Relaxed point defects in SiZn3Al6P4Se8 (I-42m)

Each is one defect in a periodic cell, named by the atoms that it adds and removes. Nearby atoms may have rearranged, and its site needn't be the most stable one. Unless it was free, the lattice is the bulk crystal's, which may come from another functional.

P in place of one Zn atom (Al24P17Se32Si4Zn11, charge +1), loosely relaxed in r2SCAN:
88
Lattice="0 10.8798 0 10.8798 5.4399 0 2.7199 -2.7199 -16.6162" pbc="T T T"
Si 8.206 2.675 -16.593
Si 13.551 2.767 -16.593
Zn 10.872 5.453 -16.614
Zn 10.888 10.873 -16.614
P 4.027 -1.382 -15.319
P 6.853 1.385 -15.319
P 4.027 4.023 -15.319
P 9.491 4.035 -15.317
P 12.285 6.842 -15.318
P 6.868 6.879 -15.291
P 9.479 9.486 -15.313
P 12.265 12.292 -15.318
Al 10.886 8.166 -13.957
Al 2.717 0.01 -13.938
Al 5.486 2.714 -13.945
Al 10.88 2.725 -13.925
Al 8.177 5.413 -13.937
Al 2.711 5.481 -13.947
Al 5.404 8.184 -13.936
Al 8.165 10.878 -13.933
Se 4.201 1.27 -12.521
Se 6.689 4.2 -12.5
Se 12.137 4.196 -12.493
Se 4.199 6.685 -12.505
Se 9.635 6.695 -12.518
Se 6.686 9.626 -12.506
Se 12.147 9.634 -12.523
Se 9.63 12.13 -12.492
Zn 2.733 2.727 -11.158
Zn 2.726 8.164 -11.154
Zn 8.164 8.158 -11.16
Zn 8.166 2.719 -11.148
Se 6.732 1.3 -9.752
Se 4.148 4.149 -9.755
Se 9.583 4.152 -9.757
Se 6.737 6.737 -9.758
Se 12.175 6.745 -9.766
Se 4.15 9.591 -9.761
Se 9.588 9.585 -9.763
Se 12.178 12.175 -9.761
Al 2.717 0.004 -8.316
Al 5.439 2.725 -8.3
Al 2.72 5.444 -8.307
Al 8.158 5.443 -8.304
Al 5.44 8.162 -8.31
Al 10.878 8.161 -8.308
Al 8.16 10.878 -8.31
Al 10.881 13.601 -8.314
Se 4.011 1.423 -6.859
Se 1.424 4.018 -6.859
Se 6.867 4.018 -6.851
Se 4.009 6.875 -6.858
Se 9.454 6.867 -6.853
Se 1.431 9.453 -6.866
Se 6.861 9.457 -6.859
Se 9.456 12.307 -6.863
Zn 5.433 5.449 -5.464
Zn 10.88 5.434 -5.469
Zn 5.433 10.879 -5.456
Zn 10.873 10.879 -5.461
Se 1.465 1.458 -4.108
Se 3.968 3.98 -4.112
Se 9.409 3.977 -4.113
Se 1.469 6.917 -4.104
Se 6.899 6.91 -4.107
Se 3.959 9.403 -4.096
Se 9.405 9.408 -4.122
Se 6.906 12.351 -4.122
Al 5.442 2.722 -2.679
Al 2.694 5.422 -2.678
Al 8.155 5.441 -2.668
Al 5.455 8.18 -2.67
Al 10.87 8.157 -2.68
Al 2.732 10.893 -2.669
Al 8.151 10.877 -2.686
Al 10.851 13.58 -2.679
P 1.315 4.107 -1.302
P 6.78 4.096 -1.303
P 4.18 6.69 -1.305
P 9.535 6.783 -1.304
P 1.244 9.615 -1.302
P 6.757 9.573 -1.293
P 4.119 12.21 -1.3
P 9.55 12.188 -1.302
Zn 2.719 2.723 0.001
P 2.719 8.159 -0.029
Si 5.456 10.912 -0.021
Si 10.861 10.856 -0.034

P in place of one Zn atom (Al24P17Se32Si4Zn11, charge +2, atomic moments summing to 0.5 μB), loosely relaxed in r2SCAN:
88
Lattice="0 10.8798 0 10.8798 5.4399 0 2.7199 -2.7199 -16.6162" pbc="T T T"
Zn 5.44 0.004 -16.611
Si 8.243 2.653 -16.573
Si 13.515 2.794 -16.571
Zn 10.887 5.472 -16.606
Zn 10.872 10.849 -16.608
P 4.128 4.129 -15.351
P 6.748 6.753 -15.355
P 4.021 -1.381 -15.315
P 6.859 1.387 -15.316
P 9.509 4.033 -15.307
P 12.327 6.883 -15.327
P 9.432 9.441 -15.325
P 12.249 12.289 -15.309
Al 10.88 8.161 -13.97
Al 2.725 0.024 -13.929
Al 5.53 2.732 -13.929
Al 10.882 2.723 -13.894
Al 8.16 5.365 -13.932
Al 2.717 5.521 -13.93
Al 5.352 8.154 -13.93
Al 8.153 10.861 -13.93
Se 9.589 6.703 -12.553
Se 12.171 9.621 -12.552
Se 4.203 1.31 -12.535
Se 6.699 4.196 -12.46
Se 12.144 4.208 -12.485
Se 4.186 6.687 -12.463
Se 6.678 9.574 -12.534
Se 9.622 12.113 -12.49
Zn 2.732 2.735 -11.116
Zn 8.18 2.697 -11.104
Zn 8.149 8.146 -11.114
Zn 2.712 8.183 -11.099
Se 9.594 4.158 -9.756
Se 12.165 6.739 -9.766
Se 4.161 9.611 -9.759
Se 9.589 9.589 -9.768
Se 12.162 12.168 -9.756
Se 6.723 1.283 -9.75
Se 4.156 4.159 -9.746
Se 6.72 6.724 -9.744
Al 2.719 0.012 -8.313
Al 5.442 2.72 -8.298
Al 2.716 5.446 -8.303
Al 8.161 5.44 -8.302
Al 5.435 8.169 -8.305
Al 10.876 8.165 -8.31
Al 8.162 10.876 -8.306
Al 10.879 13.603 -8.307
Se 4 1.441 -6.852
Se 1.432 4.007 -6.859
Se 6.883 4.002 -6.854
Se 4.002 6.881 -6.857
Se 9.442 6.881 -6.858
Se 1.441 9.449 -6.868
Se 6.875 9.443 -6.857
Se 9.446 12.316 -6.858
Zn 5.437 5.439 -5.51
Zn 10.885 5.445 -5.514
Zn 5.443 10.887 -5.497
Zn 10.87 10.874 -5.492
Se 1.463 1.443 -4.098
Se 3.974 4.004 -4.101
Se 9.444 3.993 -4.1
Se 1.47 6.918 -4.111
Se 6.876 6.896 -4.1
Se 3.967 9.407 -4.111
Se 9.41 9.411 -4.125
Se 6.904 12.352 -4.126
Al 5.442 2.721 -2.687
Al 2.697 5.44 -2.683
Al 8.157 5.441 -2.672
Al 5.453 8.19 -2.683
Al 10.875 8.166 -2.685
Al 2.739 10.884 -2.681
Al 8.156 10.881 -2.697
Al 10.867 13.577 -2.682
P 1.336 4.115 -1.308
P 6.789 4.086 -1.31
P 9.529 6.796 -1.312
P 6.761 9.563 -1.301
P 4.104 12.208 -1.308
P 9.558 12.198 -1.306
P 4.187 6.706 -1.249
P 1.254 9.617 -1.243
Si 0.021 5.449 -0.063
P 2.719 8.161 -0.094
Si 5.419 10.875 -0.063

P in place of one Al atom (Al23P17Se32Si4Zn12, charge +2), relaxed in r2SCAN:
88
Lattice="0 10.8798 0 10.8798 5.4399 0 2.7199 -2.7199 -16.6162" pbc="T T T"
Si 8.163 8.161 -16.599
P 4.005 -1.319 -15.317
P 6.895 1.376 -15.315
P 4.046 4.033 -15.311
P 9.425 4.061 -15.313
P 12.313 6.757 -15.319
P 6.802 6.881 -15.299
P 9.526 9.439 -15.298
P 12.28 12.288 -15.312
P 2.726 0.007 -14.077
Al 5.484 2.709 -14.013
Al 10.839 2.727 -14.014
Al 2.724 5.441 -13.942
Al 8.094 5.447 -13.925
Al 10.867 8.105 -13.879
Al 5.456 8.212 -13.881
Al 8.231 10.874 -13.928
Se 4.099 1.104 -12.629
Se 12.227 4.339 -12.641
Se 6.637 4.147 -12.485
Se 4.175 6.729 -12.501
Se 9.589 6.656 -12.468
Se 12.144 9.597 -12.507
Se 6.731 9.669 -12.475
Se 9.687 12.171 -12.483
Zn 2.647 2.712 -11.086
Zn 8.165 2.722 -11.132
Zn 2.785 8.18 -11.088
Zn 8.156 8.165 -11.102
Se 6.718 1.294 -9.776
Se 4.151 4.12 -9.797
Se 9.607 4.152 -9.779
Se 6.723 6.725 -9.755
Se 9.599 9.594 -9.756
Se 12.168 12.2 -9.797
Se 12.15 6.698 -9.736
Se 4.172 9.628 -9.744
Al 2.722 0.001 -8.27
Al 5.445 2.718 -8.303
Al 2.72 5.442 -8.342
Al 8.168 5.441 -8.312
Al 5.449 8.16 -8.296
Al 10.872 8.164 -8.288
Al 8.154 10.879 -8.313
Al 10.877 13.604 -8.307
Se 1.428 4.039 -6.877
Se 6.87 4.016 -6.869
Se 4.01 6.853 -6.882
Se 9.454 6.857 -6.852
Se 1.431 9.436 -6.853
Se 6.867 9.461 -6.858
Se 9.45 12.309 -6.871
Se 4.013 1.443 -6.849
Zn 5.437 5.438 -5.46
Zn 10.876 5.418 -5.453
Zn 5.434 10.886 -5.45
Zn 10.88 10.901 -5.451
Se 1.47 1.461 -4.124
Se 9.409 3.947 -4.107
Se 3.967 3.967 -4.121
Se 1.469 6.934 -4.104
Se 6.909 6.912 -4.121
Se 3.977 9.411 -4.099
Se 9.409 9.418 -4.122
Se 6.902 12.349 -4.098
Al 5.429 2.724 -2.667
Al 8.142 5.422 -2.696
Al 2.735 5.456 -2.697
Al 5.451 8.158 -2.667
Al 10.881 8.161 -2.703
Al 2.719 10.884 -2.672
Al 8.158 10.876 -2.672
Al 10.877 13.598 -2.649
P 1.338 4.114 -1.327
P 6.762 4.113 -1.297
P 4.117 6.766 -1.298
P 9.543 6.764 -1.329
P 1.319 9.583 -1.273
P 6.769 9.563 -1.275
P 4.114 12.194 -1.278
P 9.561 12.171 -1.268
Zn 2.756 2.778 -0.021
Si 0.062 5.435 -0.027
Si 5.44 5.439 -0.024
Si 10.822 5.443 -0.031
Zn 8.124 8.098 -0.02
Zn 2.726 8.171 0.001
Zn 8.157 13.594 0.001

P in place of one Al atom (Al23P17Se32Si4Zn12, charge +1, atomic moments summing to 0.6 μB), loosely relaxed in r2SCAN:
88
Lattice="0 10.8798 0 10.8798 5.4399 0 2.7199 -2.7199 -16.6162" pbc="T T T"
Si 8.163 8.16 -16.609
P 3.995 -1.329 -15.319
P 6.872 1.393 -15.315
P 4.051 4.04 -15.315
P 9.45 4.044 -15.312
P 12.331 6.777 -15.325
P 6.81 6.877 -15.309
P 9.514 9.446 -15.309
P 12.27 12.281 -15.314
P 2.718 0.004 -13.993
Al 10.825 2.684 -13.967
Al 5.5 2.756 -13.973
Al 2.722 5.442 -13.954
Al 8.132 5.46 -13.945
Al 10.899 8.124 -13.912
Al 5.424 8.196 -13.91
Al 8.189 10.86 -13.944
Se 4.246 1.262 -12.539
Se 6.689 4.206 -12.482
Se 12.07 4.165 -12.518
Se 4.177 6.706 -12.505
Se 9.627 6.67 -12.496
Se 6.698 9.648 -12.495
Se 12.149 9.613 -12.508
Se 9.636 12.11 -12.483
Zn 8.166 2.72 -11.158
Zn 8.167 8.162 -11.162
Zn 2.727 2.718 -11.148
Zn 2.722 8.16 -11.14
Se 6.726 1.3 -9.766
Se 4.153 4.146 -9.77
Se 9.596 4.146 -9.769
Se 6.74 6.739 -9.764
Se 12.18 6.732 -9.762
Se 4.143 9.593 -9.761
Se 9.586 9.582 -9.761
Se 12.17 12.173 -9.765
Al 2.719 0.001 -8.3
Al 5.444 2.726 -8.307
Al 2.72 5.438 -8.313
Al 8.163 5.439 -8.314
Al 5.439 8.158 -8.311
Al 10.883 8.162 -8.306
Al 8.157 10.88 -8.316
Al 10.876 13.598 -8.309
Se 4.017 1.431 -6.862
Se 1.424 4.024 -6.86
Se 6.872 4.016 -6.861
Se 4.011 6.865 -6.866
Se 9.458 6.861 -6.866
Se 1.426 9.447 -6.864
Se 6.859 9.46 -6.869
Se 9.446 12.309 -6.865
Zn 5.437 5.442 -5.458
Zn 10.875 5.429 -5.456
Zn 5.434 10.883 -5.451
Zn 10.875 10.894 -5.45
Se 1.471 1.464 -4.125
Se 3.969 3.968 -4.126
Se 9.412 3.954 -4.113
Se 1.466 6.928 -4.11
Se 6.91 6.913 -4.123
Se 3.976 9.413 -4.096
Se 9.404 9.414 -4.122
Se 6.899 12.348 -4.098
Al 5.428 2.725 -2.665
Al 8.145 5.426 -2.692
Al 2.734 5.454 -2.693
Al 5.452 8.158 -2.664
Al 10.881 8.161 -2.698
Al 2.715 10.885 -2.666
Al 8.159 10.875 -2.667
Al 10.879 13.603 -2.651
P 1.334 4.119 -1.331
P 6.761 4.116 -1.299
P 4.118 6.766 -1.3
P 9.55 6.76 -1.333
P 1.313 9.586 -1.273
P 6.772 9.556 -1.276
P 4.113 12.199 -1.281
P 9.565 12.177 -1.279
Zn 2.733 2.768 -0.011
Si 0.055 5.435 -0.018
Si 5.439 5.441 -0.015
Si 10.826 5.451 -0.012
Zn 8.153 8.109 -0.006
Zn 2.723 8.172 0
Zn 8.158 13.593 -0.002

P in place of one Si atom (Al24P17Se32Si3Zn12, charge +1), relaxed in r2SCAN:
88
Lattice="0 10.8798 0 10.8798 5.4399 0 2.7199 -2.7199 -16.6162" pbc="T T T"
Zn 5.445 5.44 -16.604
Zn 10.874 5.443 -16.604
P 4.014 -1.431 -15.352
P 6.835 1.397 -15.321
P 4.045 4.034 -15.324
P 9.468 4.044 -15.324
P 6.852 6.838 -15.326
P 12.275 6.843 -15.321
P 9.489 9.487 -15.318
P 12.303 12.309 -15.343
Al 2.694 0.005 -13.95
Al 2.752 5.435 -13.95
Al 5.456 8.135 -13.95
Al 8.159 10.88 -13.955
Al 5.441 2.713 -13.946
Al 10.863 2.746 -13.947
Al 8.158 5.44 -13.937
Al 10.882 8.167 -13.944
Se 4.185 1.234 -12.517
Se 6.686 4.184 -12.504
Se 12.13 4.188 -12.508
Se 4.195 6.693 -12.506
Se 9.637 6.691 -12.507
Se 6.68 9.631 -12.519
Se 12.141 9.648 -12.519
Se 9.64 12.126 -12.518
Zn 2.726 2.722 -11.16
Zn 8.166 2.725 -11.159
Zn 8.164 8.156 -11.164
Zn 2.725 8.162 -11.15
Se 6.737 1.293 -9.763
Se 4.151 4.146 -9.762
Se 9.592 4.144 -9.758
Se 6.734 6.74 -9.761
Se 12.172 6.739 -9.764
Se 4.148 9.586 -9.757
Se 9.578 9.59 -9.761
Se 12.182 12.173 -9.754
Al 2.717 0.004 -8.313
Al 5.446 2.721 -8.312
Al 2.725 5.434 -8.305
Al 8.158 5.439 -8.316
Al 5.439 8.159 -8.304
Al 10.878 8.165 -8.314
Al 8.155 10.88 -8.306
Al 10.881 13.596 -8.307
Se 4.017 1.425 -6.865
Se 1.421 4.016 -6.857
Se 6.871 4.014 -6.861
Se 4.011 6.869 -6.855
Se 9.45 6.868 -6.868
Se 1.429 9.453 -6.863
Se 6.862 9.454 -6.855
Se 9.452 12.305 -6.855
Zn 5.441 5.44 -5.463
Zn 10.876 5.442 -5.478
Zn 5.431 10.879 -5.453
Zn 10.873 10.88 -5.453
Se 1.469 1.467 -4.117
Se 3.969 3.976 -4.12
Se 9.407 3.976 -4.117
Se 1.459 6.928 -4.1
Se 6.921 6.908 -4.101
Se 3.953 9.405 -4.1
Se 9.416 9.39 -4.1
Se 6.909 12.346 -4.115
Al 5.438 2.721 -2.681
Al 2.718 5.444 -2.678
Al 8.145 5.412 -2.668
Al 5.439 8.159 -2.669
Al 10.911 8.166 -2.669
Al 2.733 10.907 -2.672
Al 8.158 10.873 -2.677
Al 10.848 13.598 -2.669
P 1.324 4.128 -1.296
P 6.749 4.116 -1.293
P 9.585 6.732 -1.274
P 4.113 6.763 -1.306
P 1.299 9.589 -1.274
P 6.764 9.555 -1.305
P 4.131 12.2 -1.294
P 9.557 12.191 -1.3
Zn 2.723 2.723 -0.016
Si 5.429 5.443 -0.003
Si 5.455 10.88 0
Si 10.878 10.879 0.001
Zn 8.161 13.598 -0.015
P 10.877 16.316 -0.003

Zn in place of one Se atom (Al24P16Se31Si4Zn13, charge +2), relaxed in r2SCAN:
88
Lattice="0 10.8798 0 10.8798 5.4399 0 2.7199 -2.7199 -16.6162" pbc="T T T"
Zn 5.426 5.411 -16.593
Si 8.142 8.157 -16.614
Zn 10.845 10.865 -16.603
P 4.017 -1.421 -15.301
P 6.822 1.368 -15.301
P 4.033 3.978 -15.294
P 9.449 4.03 -15.318
P 6.829 6.834 -15.306
P 12.266 6.827 -15.305
P 9.437 9.468 -15.279
P 12.266 12.26 -15.306
Al 2.679 -0.039 -13.958
Al 10.827 2.69 -13.977
Al 2.696 5.382 -13.975
Al 5.405 8.125 -13.957
Al 5.453 2.682 -13.922
Al 8.143 5.431 -13.945
Al 10.86 8.145 -13.943
Al 8.13 10.882 -13.915
Se 6.661 4.179 -12.48
Se 12.054 4.196 -12.493
Se 4.205 6.616 -12.496
Se 9.625 6.667 -12.491
Se 12.104 9.627 -12.493
Se 9.619 12.102 -12.471
Se 4.136 1.19 -12.41
Se 6.638 9.574 -12.405
Zn 2.471 7.905 -11.508
Zn 8.167 2.731 -11.227
Zn 2.673 2.761 -11.134
Zn 8.219 8.125 -11.119
Zn 4.946 10.374 -10.304
Se 4.156 4.146 -9.76
Se 9.516 4.144 -9.75
Se 12.186 6.693 -9.791
Se 6.701 6.758 -9.789
Se 6.736 1.277 -9.698
Se 9.635 9.576 -9.746
Se 12.204 12.219 -9.747
Al 2.776 0.027 -8.352
Al 5.475 8.232 -8.352
Al 5.42 2.77 -8.254
Al 2.745 5.458 -8.31
Al 8.126 5.472 -8.288
Al 10.926 8.139 -8.284
Al 8.246 10.855 -8.258
Al 10.872 13.641 -8.321
Se 4.041 1.386 -6.865
Se 1.46 4.031 -6.865
Se 9.479 6.858 -6.86
Se 4.012 6.96 -6.928
Se 1.49 9.459 -6.932
Se 6.861 9.471 -6.87
Se 6.852 4.047 -6.835
Se 9.49 12.327 -6.849
Zn 10.917 5.432 -5.444
Zn 5.421 5.506 -5.439
Zn 5.443 10.859 -5.366
Zn 10.895 10.87 -5.416
Se 1.481 1.466 -4.114
Se 3.969 3.991 -4.139
Se 9.422 3.967 -4.132
Se 1.469 6.915 -4.111
Se 6.908 6.926 -4.107
Se 3.952 9.387 -4.105
Se 9.399 9.407 -4.12
Se 6.913 12.355 -4.112
Al 5.421 2.72 -2.673
Al 2.703 5.429 -2.668
Al 8.15 5.426 -2.675
Al 10.867 8.142 -2.675
Al 2.702 10.861 -2.655
Al 8.15 10.872 -2.657
Al 10.866 13.589 -2.66
Al 5.428 8.15 -2.647
P 1.305 4.099 -1.301
P 6.742 4.109 -1.297
P 4.102 6.741 -1.289
P 9.549 6.741 -1.3
P 1.307 9.537 -1.277
P 6.748 9.555 -1.284
P 4.104 12.191 -1.298
P 9.545 12.188 -1.28
Zn 2.699 2.7 0.001
Si 5.419 5.423 0.001
Zn 8.15 8.143 -0.001
Si 10.866 10.85 -0.004
Si 10.859 16.299 0

Zn in place of one Se atom (Al24P16Se31Si4Zn13, charge -2), loosely relaxed in r2SCAN:
88
Lattice="0 10.8798 0 10.8798 5.4399 0 2.7199 -2.7199 -16.6162" pbc="T T T"
Zn 5.445 0.025 -16.612
Si 2.78 8.165 -16.563
Si 8.159 8.235 -16.57
P 4.098 -1.391 -15.266
P 6.865 1.438 -15.345
P 9.487 4.05 -15.334
P 4.042 4.054 -15.325
P 12.276 6.837 -15.332
P 6.847 6.874 -15.292
P 9.485 9.544 -15.277
P 12.303 12.283 -15.3
Al 2.729 0.007 -13.966
Al 5.457 2.74 -13.98
Al 10.888 2.735 -13.971
Al 8.171 5.448 -13.97
Al 10.88 8.173 -13.969
Al 2.727 5.439 -13.945
Al 5.463 8.168 -13.903
Al 8.165 10.932 -13.942
Se 4.202 1.266 -12.529
Se 6.699 4.2 -12.511
Se 12.133 4.205 -12.515
Se 4.188 6.687 -12.48
Se 9.638 6.698 -12.513
Se 12.135 9.621 -12.502
Se 6.712 9.657 -12.483
Se 9.647 12.159 -12.498
Zn 2.713 2.698 -11.177
Zn 8.167 2.722 -11.17
Zn 2.688 8.145 -11.172
Zn 8.159 8.158 -11.176
Se 6.737 1.264 -9.797
Se 4.112 4.123 -9.784
Se 9.573 4.141 -9.757
Se 6.743 6.739 -9.752
Se 12.161 6.719 -9.76
Se 4.118 9.571 -9.779
Se 12.114 12.169 -9.788
Se 9.568 9.546 -9.731
Al 2.705 -0.022 -8.312
Al 5.43 2.695 -8.345
Al 2.677 5.431 -8.34
Al 8.117 5.392 -8.288
Al 5.38 8.121 -8.307
Al 10.865 8.121 -8.282
Al 8.124 10.853 -8.303
Al 10.85 13.582 -8.303
Se 4.003 1.409 -6.889
Se 1.399 4.001 -6.861
Se 6.824 3.959 -6.917
Se 3.951 6.829 -6.929
Se 1.404 9.441 -6.877
Se 6.798 9.445 -6.861
Se 9.435 12.262 -6.858
Se 9.435 6.819 -6.846
Zn 10.87 5.407 -5.389
Zn 5.72 5.729 -5.392
Zn 10.812 10.802 -5.403
Zn 5.367 10.862 -5.388
Se 1.432 1.53 -4.109
Se 9.492 3.858 -4.115
Se 4.077 4.05 -4.145
Se 1.463 6.823 -4.113
Zn 7.138 7.155 -4.129
Se 9.275 9.305 -4.074
Se 3.823 9.481 -4.108
Se 6.892 12.333 -4.11
Al 8.253 5.526 -2.798
Al 5.506 8.255 -2.792
Al 5.461 2.78 -2.67
Al 2.784 5.418 -2.671
Al 10.931 13.566 -2.651
Al 10.834 8.133 -2.612
Al 2.689 10.949 -2.643
Al 8.088 10.862 -2.62
P 4.164 6.809 -1.35
P 1.318 4.132 -1.303
P 6.825 4.176 -1.349
P 1.347 9.564 -1.274
P 9.559 12.19 -1.298
P 4.131 12.254 -1.294
P 9.608 6.693 -1.239
P 6.682 9.61 -1.237
Si 5.472 5.472 -0.068
Zn 8.151 8.154 -0.063
Si -0.001 5.444 -0.001
Zn 2.771 8.162 -0.012
Zn 8.161 13.638 -0.019

Zn in place of one Se atom (Al24P16Se31Si4Zn13, charge +1, atomic moments summing to 0.4 μB), relaxed in r2SCAN:
88
Lattice="0 10.8798 0 10.8798 5.4399 0 2.7199 -2.7199 -16.6162" pbc="T T T"
Zn 10.865 10.866 -16.612
P 4.024 -1.415 -15.307
P 6.827 1.375 -15.31
P 4.038 4.004 -15.321
P 9.455 4.031 -15.323
P 6.834 6.832 -15.32
P 12.272 6.832 -15.322
P 9.453 9.468 -15.309
P 12.271 12.271 -15.311
Al 2.704 -0.008 -13.961
Al 10.833 2.698 -13.97
Al 2.708 5.398 -13.982
Al 8.143 5.428 -13.95
Al 5.438 8.15 -13.961
Al 10.869 8.153 -13.962
Al 5.427 2.683 -13.942
Al 8.135 10.86 -13.937
Se 4.149 1.219 -12.455
Se 6.659 4.167 -12.499
Se 12.074 4.207 -12.501
Se 4.22 6.633 -12.51
Se 9.638 6.669 -12.52
Se 6.667 9.592 -12.454
Se 12.105 9.645 -12.516
Se 9.614 12.1 -12.49
Zn 2.496 7.925 -11.498
Zn 2.664 2.741 -11.166
Zn 8.115 2.675 -11.219
Zn 8.212 8.135 -11.154
Se 4.147 4.121 -9.761
Se 9.539 4.065 -9.776
Se 6.808 6.659 -9.8
Se 12.068 6.795 -9.798
Se 6.65 1.221 -9.69
Se 9.571 9.631 -9.748
Zn 4.751 10.194 -9.715
Se 12.241 12.214 -9.74
Al 2.696 0.131 -8.394
Al 5.58 8.151 -8.384
Al 2.774 5.449 -8.3
Al 8.19 5.407 -8.299
Al 10.855 8.206 -8.29
Al 10.9 13.623 -8.31
Al 5.402 2.748 -8.24
Al 8.187 10.873 -8.236
Se 1.433 4.052 -6.865
Se 9.467 6.85 -6.857
Se 4.071 6.924 -6.924
Se 1.481 9.496 -6.937
Se 3.984 1.452 -6.815
Se 6.869 4.019 -6.839
Se 6.898 9.449 -6.81
Se 9.487 12.334 -6.847
Zn 10.918 5.431 -5.455
Zn 5.438 5.474 -5.445
Zn 5.419 10.874 -5.427
Zn 10.887 10.894 -5.418
Se 1.477 1.468 -4.109
Se 3.969 3.985 -4.126
Se 9.42 3.973 -4.127
Se 1.476 6.924 -4.112
Se 6.914 6.918 -4.106
Se 3.959 9.396 -4.109
Se 9.412 9.412 -4.115
Se 6.903 12.345 -4.117
Al 5.43 2.718 -2.676
Al 2.711 5.435 -2.671
Al 8.153 5.428 -2.672
Al 10.873 8.148 -2.67
Al 5.432 8.15 -2.659
Al 2.708 10.866 -2.662
Al 8.149 10.873 -2.667
Al 10.869 13.597 -2.667
P 1.315 4.106 -1.305
P 6.751 4.108 -1.297
P 4.111 6.744 -1.294
P 9.552 6.747 -1.3
P 1.307 9.548 -1.287
P 6.752 9.552 -1.294
P 4.109 12.192 -1.304
P 9.553 12.189 -1.296
Zn 2.707 2.704 -0.001
Si 5.424 5.422 -0.002
Zn 2.713 8.145 0.002
Zn 8.151 8.147 -0.002
Si 5.429 10.874 -0.008
Si 10.873 10.86 -0.012
Si 10.865 16.31 -0.001

Zn in place of one Se atom (Al24P16Se31Si4Zn13, charge -1, atomic moments summing to 0.5 μB), loosely relaxed in r2SCAN:
88
Lattice="0 10.8798 0 10.8798 5.4399 0 2.7199 -2.7199 -16.6162" pbc="T T T"
Zn 5.445 0.018 -16.61
Si 2.748 8.16 -16.577
Si 8.153 8.205 -16.59
P 6.87 1.439 -15.36
P 4.072 -1.394 -15.287
P 4.045 4.051 -15.332
P 9.487 4.052 -15.328
P 12.267 6.831 -15.342
P 6.841 6.864 -15.301
P 9.48 9.521 -15.303
P 12.292 12.278 -15.302
Al 2.719 0.007 -13.964
Al 5.459 2.736 -13.982
Al 10.883 2.729 -13.961
Al 8.164 5.447 -13.963
Al 10.88 8.169 -13.97
Al 8.164 10.921 -13.957
Al 2.729 5.438 -13.949
Al 5.452 8.168 -13.92
Se 4.195 1.269 -12.529
Se 6.696 4.194 -12.508
Se 12.134 4.195 -12.507
Se 4.19 6.689 -12.488
Se 9.634 6.7 -12.512
Se 12.137 9.622 -12.507
Se 6.71 9.652 -12.495
Se 9.639 12.146 -12.497
Zn 2.722 2.716 -11.169
Zn 8.162 2.718 -11.169
Zn 2.706 8.148 -11.166
Zn 8.161 8.161 -11.171
Se 6.726 1.292 -9.76
Se 4.125 4.144 -9.754
Se 9.577 4.137 -9.752
Se 6.74 6.738 -9.75
Se 12.163 6.732 -9.762
Se 4.136 9.58 -9.771
Se 12.153 12.166 -9.754
Se 9.568 9.568 -9.733
Al 2.711 -0.008 -8.319
Al 5.434 2.728 -8.306
Al 2.702 5.436 -8.296
Al 8.14 5.415 -8.296
Al 5.401 8.137 -8.308
Al 10.864 8.137 -8.293
Al 8.126 10.86 -8.298
Al 10.859 13.583 -8.299
Se 4 1.427 -6.879
Se 1.403 3.994 -6.852
Se 6.852 4.009 -6.867
Se 4 6.849 -6.869
Se 1.417 9.449 -6.88
Se 9.435 12.265 -6.852
Se 9.45 6.826 -6.835
Se 6.808 9.446 -6.844
Zn 10.903 5.413 -5.398
Zn 5.634 5.638 -5.353
Zn 10.803 10.79 -5.428
Zn 5.371 10.879 -5.408
Se 1.44 1.549 -4.103
Se 9.519 3.835 -4.145
Se 4.08 4.05 -4.135
Se 1.451 6.807 -4.126
Zn 7.161 7.175 -4.113
Se 9.258 9.294 -4.068
Se 3.795 9.503 -4.14
Se 6.899 12.332 -4.115
Al 8.278 5.449 -2.834
Al 5.428 8.279 -2.832
Al 5.473 2.757 -2.661
Al 2.762 5.424 -2.664
Al 10.94 13.553 -2.652
Al 10.839 8.142 -2.614
Al 8.096 10.872 -2.62
Al 2.674 10.954 -2.643
P 6.824 4.17 -1.355
P 4.156 6.808 -1.361
P 1.319 4.125 -1.3
P 9.587 6.695 -1.273
P 1.333 9.569 -1.281
P 6.682 9.588 -1.273
P 4.128 12.242 -1.298
P 9.565 12.189 -1.298
Si 5.477 5.48 -0.069
Zn 8.144 8.148 -0.061
Si 0.001 5.439 0.001
Zn 2.762 8.165 -0.017
Zn 8.161 13.629 -0.018
